Relaxed structures: Fm-3m LiF(100) on Fm-3m BaF2(110)

10 cells of LiF(100) on 3 of BaF2(110), with [01-3] along [001]; the film is strained by +4.1% and −1.8% in the plane and −0.4% along its normal. The learned potential PET-MAD placed the film on the substrate, for up to three pairs of terminations. DFT then relaxed up to 6 Å on each side of the interface, with the rest of the substrate held and the rest of the film rigid, and the same atoms of each slab alone.

The interface (27 Ba, 144 F and 90 Li atoms), relaxed in r2SCAN+rVV10:
261
Lattice="0 6.1552 0 -13.0572 0 0 0 0 50.4" pbc="T T F"
F -10.881 1.424 7.308
F -6.528 1.424 7.308
F -2.176 1.424 7.308
F -10.88 4.73 7.297
F -6.527 4.73 7.297
F -2.175 4.73 7.297
Ba -8.706 0 7.385
Ba -4.354 0 7.385
Ba -0.001 0 7.385
F -8.705 1.529 9.442
F -4.352 1.529 9.442
F 0 1.529 9.442
Ba -10.884 3.079 9.363
Ba -6.531 3.079 9.363
Ba -2.179 3.079 9.363
F -8.706 4.629 9.441
F -4.354 4.629 9.441
F -0.001 4.629 9.441
Ba -8.707 0.001 11.637
Ba -4.354 0.001 11.637
Ba -0.002 0.001 11.637
F -10.882 1.545 11.604
F -6.53 1.545 11.604
F -2.177 1.545 11.604
F -10.88 4.61 11.604
F -6.528 4.61 11.604
F -2.175 4.61 11.604
F -8.705 1.539 13.803
F -4.352 1.539 13.803
F 0 1.539 13.803
Ba -10.881 3.078 13.803
Ba -6.529 3.078 13.803
Ba -2.176 3.078 13.803
F -8.705 4.616 13.803
F -4.352 4.616 13.803
F 0 4.616 13.803
Ba -8.705 0 15.979
Ba -4.352 0 15.979
Ba 0 0 15.979
F -10.881 1.539 15.979
F -6.529 1.539 15.979
F -2.176 1.539 15.979
F -10.881 4.616 15.979
F -6.529 4.616 15.979
F -2.176 4.616 15.979
F -8.705 1.539 18.155
F -4.352 1.539 18.155
F 0 1.539 18.155
Ba -10.881 3.078 18.155
Ba -6.529 3.078 18.155
Ba -2.176 3.078 18.155
F -8.705 4.616 18.155
F -4.352 4.616 18.155
F 0 4.616 18.155
Ba -13.054 0 20.319
Ba -4.362 0 20.323
F -6.528 1.539 20.349
F -2.185 1.542 20.334
F -10.88 4.606 20.341
F -2.176 4.627 20.328
Ba -8.701 6.145 20.327
F -10.875 1.536 20.351
F -6.533 4.595 20.366
F -8.662 1.504 22.531
F -4.354 1.527 22.53
F -0.042 1.539 22.501
Ba -2.178 3.107 22.527
F -13.025 4.632 22.504
F -8.736 4.575 22.511
F -4.362 4.625 22.504
Ba -10.894 3.046 22.567
Ba -6.522 3.06 22.6
F -10.871 1.315 24.5
F -2.149 4.763 24.544
Ba -4.333 0.001 24.618
Ba -0.026 0.019 24.608
F -6.52 4.742 24.578
Ba -8.72 6.087 24.599
F -2.208 1.699 24.757
F -10.997 4.501 24.835
F -6.497 1.5 24.872
Li -2.212 2.547 26.499
Li -11.213 4.059 26.702
Li -6.273 1.62 26.803
F -4.183 2.072 27.031
F -0.347 3.381 27.043
F -8.181 0.941 27.144
F -9.316 4.7 27.126
F -11.977 5.947 27.147
F -1.545 0.796 27.208
F -3.053 4.658 27.225
F -5.501 5.852 27.181
F -10.698 2.244 27.278
Li -8.757 2.828 27.315
F -6.81 3.383 27.291
Li -4.868 3.913 27.31
Li -10.147 0.408 27.388
Li -12.591 1.675 27.376
Li -1.206 5.054 27.361
Li -7.336 5.191 27.351
Li -3.524 0.335 27.485
F -10.075 0.336 29.233
Li -8.078 0.95 29.219
Li -1.574 0.959 29.205
F -6.156 1.535 29.244
F -12.693 1.56 29.223
Li -10.726 2.242 29.237
Li -4.199 2.157 29.229
F -8.769 2.797 29.225
Li -6.798 3.351 29.234
Li -0.309 3.391 29.196
F -11.391 4.039 29.238
F -4.863 3.988 29.226
Li -2.941 4.539 29.236
Li -9.46 4.64 29.214
F -0.961 5.208 29.213
F -7.457 5.253 29.227
Li -12.059 5.819 29.18
Li -5.526 5.881 29.229
F -3.562 0.312 29.279
F -2.257 2.755 29.251
Li -10.089 0.322 31.202
Li -3.549 0.311 31.222
F -8.125 0.937 31.203
F -1.587 0.92 31.206
Li -12.695 1.546 31.209
Li -6.16 1.542 31.208
F -10.733 2.172 31.206
F -4.212 2.16 31.216
Li -8.777 2.783 31.212
Li -2.245 2.766 31.203
F -6.82 3.393 31.209
F -0.29 3.392 31.205
Li -11.403 4.02 31.199
Li -4.867 4.004 31.219
F -9.426 4.632 31.201
F -2.908 4.616 31.211
Li -7.476 5.24 31.209
Li -0.95 5.233 31.205
F -5.516 5.846 31.212
F -12.048 5.864 31.198
F -10.085 0.315 33.186
F -3.556 0.315 33.186
Li -8.126 0.931 33.186
Li -1.598 0.931 33.186
F -12.696 1.546 33.186
F -6.168 1.546 33.186
Li -10.738 2.162 33.186
Li -4.209 2.162 33.186
F -8.779 2.777 33.186
F -2.25 2.777 33.186
Li -6.821 3.393 33.186
Li -0.292 3.393 33.186
F -11.39 4.008 33.186
F -4.862 4.008 33.186
Li -9.432 4.624 33.186
Li -2.903 4.624 33.186
F -7.473 5.239 33.186
F -0.945 5.239 33.186
Li -12.043 5.855 33.186
Li -5.515 5.855 33.186
Li -10.085 0.315 35.16
Li -3.556 0.315 35.16
F -8.126 0.931 35.16
F -1.598 0.931 35.16
Li -12.696 1.546 35.16
Li -6.168 1.546 35.16
F -10.738 2.162 35.16
F -4.209 2.162 35.16
Li -8.779 2.777 35.16
Li -2.25 2.777 35.16
F -6.821 3.393 35.16
F -0.292 3.393 35.16
Li -11.39 4.008 35.16
Li -4.862 4.008 35.16
F -9.432 4.624 35.16
F -2.903 4.624 35.16
Li -7.473 5.239 35.16
Li -0.945 5.239 35.16
F -12.043 5.855 35.16
F -5.515 5.855 35.16
F -10.085 0.315 37.135
F -3.556 0.315 37.135
Li -8.126 0.931 37.135
Li -1.598 0.931 37.135
F -12.696 1.546 37.135
F -6.168 1.546 37.135
Li -10.738 2.162 37.135
Li -4.209 2.162 37.135
F -8.779 2.777 37.135
F -2.25 2.777 37.135
Li -6.821 3.393 37.135
Li -0.292 3.393 37.135
F -11.39 4.008 37.135
F -4.862 4.008 37.135
Li -9.432 4.624 37.135
Li -2.903 4.624 37.135
F -7.473 5.239 37.135
F -0.945 5.239 37.135
Li -12.043 5.855 37.135
Li -5.515 5.855 37.135
Li -10.085 0.315 39.109
Li -3.556 0.315 39.109
F -8.126 0.931 39.109
F -1.598 0.931 39.109
Li -12.696 1.546 39.109
Li -6.168 1.546 39.109
F -10.738 2.162 39.109
F -4.209 2.162 39.109
Li -8.779 2.777 39.109
Li -2.25 2.777 39.109
F -6.821 3.393 39.109
F -0.292 3.393 39.109
Li -11.39 4.008 39.109
Li -4.862 4.008 39.109
F -9.432 4.624 39.109
F -2.903 4.624 39.109
Li -7.473 5.239 39.109
Li -0.945 5.239 39.109
F -12.043 5.855 39.109
F -5.515 5.855 39.109
F -10.086 0.314 41.086
F -3.557 0.314 41.086
Li -8.114 0.937 41.095
Li -1.585 0.937 41.095
F -12.697 1.545 41.086
F -6.169 1.545 41.086
Li -10.725 2.168 41.095
Li -4.197 2.168 41.095
F -8.78 2.776 41.086
F -2.252 2.776 41.086
Li -6.808 3.399 41.095
Li -0.279 3.399 41.095
F -11.392 4.007 41.086
F -4.863 4.007 41.086
Li -9.419 4.63 41.095
Li -2.891 4.63 41.095
F -7.475 5.238 41.086
F -0.946 5.238 41.086
Li -12.031 5.861 41.095
Li -5.502 5.861 41.095
Li -10.082 0.316 43.023
Li -3.554 0.316 43.023
Li -12.694 1.547 43.023
Li -6.165 1.547 43.023
Li -8.776 2.778 43.023
Li -2.248 2.778 43.023
Li -11.388 4.009 43.023
Li -4.859 4.009 43.023
Li -7.471 5.24 43.023
Li -0.942 5.24 43.023
F -8.123 0.931 43.103
F -1.595 0.931 43.103
F -10.735 2.162 43.103
F -4.206 2.162 43.103
F -6.818 3.393 43.103
F -0.289 3.393 43.103
F -9.429 4.624 43.103
F -2.9 4.624 43.103
F -12.04 5.856 43.103
F -5.512 5.856 43.103

The strained slab of Fm-3m LiF(100) alone (90 F and 90 Li atoms), relaxed in r2SCAN+rVV10:
180
Lattice="0 6.1552 0 -13.0572 0 0 0 0 30.24" pbc="T T F"
F -8.127 0.928 7.193
F -1.598 0.927 7.194
F -10.739 2.159 7.193
F -4.21 2.158 7.194
F -6.821 3.39 7.193
F -0.293 3.389 7.194
F -9.433 4.621 7.193
F -2.904 4.621 7.194
F -12.044 5.851 7.193
F -5.516 5.851 7.193
Li -10.09 0.31 7.252
Li -3.559 0.311 7.252
Li -12.701 1.541 7.253
Li -6.172 1.541 7.253
Li -8.784 2.772 7.253
Li -2.253 2.772 7.255
Li -11.395 4.003 7.252
Li -4.866 4.003 7.252
Li -7.477 5.235 7.252
Li -0.95 5.234 7.253
F -10.086 0.312 9.194
F -3.557 0.312 9.195
Li -8.131 0.927 9.182
Li -1.601 0.927 9.183
F -12.697 1.543 9.194
F -6.169 1.543 9.194
Li -10.742 2.158 9.183
Li -4.214 2.157 9.182
F -8.78 2.774 9.193
F -2.251 2.774 9.194
Li -6.826 3.388 9.18
Li -0.294 3.389 9.184
F -11.391 4.005 9.194
F -4.863 4.005 9.194
Li -9.437 4.619 9.181
Li -2.906 4.621 9.182
F -7.475 5.236 9.194
F -0.946 5.236 9.194
Li -5.519 5.85 9.182
Li -12.048 5.851 9.182
Li -10.089 0.312 11.17
Li -3.561 0.311 11.17
F -8.128 0.928 11.169
F -1.599 0.927 11.169
Li -12.701 1.542 11.17
Li -6.172 1.541 11.169
F -10.74 2.159 11.169
F -4.211 2.159 11.169
Li -8.777 2.775 11.171
Li -2.255 2.774 11.169
F -6.825 3.389 11.169
F -0.294 3.39 11.169
Li -11.393 4.004 11.171
Li -4.866 4.005 11.169
F -9.433 4.621 11.169
F -2.905 4.621 11.169
Li -7.482 5.235 11.169
Li -0.949 5.235 11.17
F -12.045 5.852 11.169
F -5.516 5.852 11.169
F -10.088 0.312 13.147
F -3.56 0.312 13.147
Li -8.13 0.928 13.147
Li -1.601 0.928 13.147
F -12.7 1.543 13.147
F -6.171 1.543 13.147
Li -10.741 2.159 13.147
Li -4.213 2.159 13.147
F -8.783 2.774 13.147
F -2.254 2.774 13.147
Li -6.824 3.39 13.147
Li -0.295 3.39 13.147
F -11.394 4.005 13.147
F -4.865 4.005 13.147
Li -9.435 4.621 13.147
Li -2.907 4.621 13.147
F -7.477 5.237 13.147
F -0.948 5.237 13.147
Li -12.047 5.852 13.147
Li -5.518 5.852 13.147
Li -10.088 0.312 15.122
Li -3.56 0.312 15.122
F -8.13 0.928 15.122
F -1.601 0.928 15.122
Li -12.7 1.543 15.122
Li -6.171 1.543 15.122
F -10.741 2.159 15.122
F -4.213 2.159 15.122
Li -8.783 2.774 15.122
Li -2.254 2.774 15.122
F -6.824 3.39 15.122
F -0.295 3.39 15.122
Li -11.394 4.005 15.122
Li -4.865 4.005 15.122
F -9.435 4.621 15.122
F -2.907 4.621 15.122
Li -7.477 5.237 15.122
Li -0.948 5.237 15.122
F -12.047 5.852 15.122
F -5.518 5.852 15.122
F -10.088 0.312 17.096
F -3.56 0.312 17.096
Li -8.13 0.928 17.096
Li -1.601 0.928 17.096
F -12.7 1.543 17.096
F -6.171 1.543 17.096
Li -10.741 2.159 17.096
Li -4.213 2.159 17.096
F -8.783 2.774 17.096
F -2.254 2.774 17.096
Li -6.824 3.39 17.096
Li -0.295 3.39 17.096
F -11.394 4.005 17.096
F -4.865 4.005 17.096
Li -9.435 4.621 17.096
Li -2.907 4.621 17.096
F -7.477 5.237 17.096
F -0.948 5.237 17.096
Li -12.047 5.852 17.096
Li -5.518 5.852 17.096
Li -10.088 0.312 19.07
Li -3.56 0.312 19.07
F -8.13 0.928 19.07
F -1.601 0.928 19.07
Li -12.7 1.543 19.07
Li -6.171 1.543 19.07
F -10.741 2.159 19.07
F -4.213 2.159 19.07
Li -8.783 2.774 19.07
Li -2.254 2.774 19.07
F -6.824 3.39 19.07
F -0.295 3.39 19.07
Li -11.394 4.005 19.07
Li -4.865 4.005 19.07
F -9.435 4.621 19.07
F -2.907 4.621 19.07
Li -7.477 5.237 19.07
Li -0.948 5.237 19.07
F -12.047 5.852 19.07
F -5.518 5.852 19.07
F -10.09 0.312 21.047
F -3.561 0.312 21.047
F -12.701 1.543 21.047
F -6.172 1.543 21.047
F -8.784 2.774 21.047
F -2.255 2.774 21.047
F -11.395 4.005 21.047
F -4.867 4.005 21.047
F -7.478 5.236 21.047
F -0.949 5.236 21.047
Li -8.117 0.934 21.056
Li -1.589 0.934 21.056
Li -10.729 2.165 21.056
Li -4.2 2.165 21.056
Li -6.811 3.396 21.056
Li -0.283 3.396 21.056
Li -9.423 4.627 21.056
Li -2.894 4.627 21.056
Li -12.034 5.858 21.056
Li -5.506 5.858 21.056
Li -10.086 0.313 22.984
Li -3.557 0.313 22.984
Li -12.697 1.544 22.984
Li -6.168 1.544 22.984
Li -8.78 2.775 22.984
Li -2.251 2.775 22.984
Li -11.391 4.006 22.984
Li -4.863 4.006 22.984
Li -7.474 5.237 22.984
Li -0.946 5.237 22.984
F -8.127 0.929 23.065
F -1.598 0.929 23.065
F -10.738 2.16 23.065
F -4.21 2.16 23.065
F -6.821 3.391 23.065
F -0.293 3.391 23.065
F -9.433 4.622 23.065
F -2.904 4.622 23.065
F -12.044 5.853 23.065
F -5.515 5.853 23.065
